Relaxed surfaces of SbAs3V4Si4 (P4mm)

Miller indices refer to the conventional cell with roughly a = 4.8 Å, c = 7.5 Å. A slab's termination, or an adsorbate's site, needn't be the most stable one. Unless it was free, the lattice is the bulk crystal's, which may come from another functional.

A (001) slab (6 As, 2 Sb, 8 Si and 8 V atoms), relaxed in r2SCAN with the first 8 atoms held:
24
Lattice="4.8449 0 0 0 4.8449 0 0 0 27.9295" pbc="T T F"
V 0 0 12.085
V 2.422 2.422 12.135
As 2.422 0 13.092
As 0 2.422 13.092
Sb 0 0 14.837
As 2.422 2.422 14.901
V 2.422 0 15.927
V 0 2.422 15.927
Sb 0 0 7.028
As 2.422 2.422 7.54
V 2.422 0 8.389
V 0 2.422 8.389
Si 1.212 1.212 10.23
Si 3.633 1.212 10.23
Si 1.212 3.633 10.23
Si 3.633 3.633 10.23
Si 1.212 1.212 17.795
Si 3.633 1.212 17.795
Si 1.212 3.633 17.795
Si 3.633 3.633 17.795
V 0 0 19.647
V 2.422 2.422 19.653
As 2.422 0 20.609
As 0 2.422 20.609
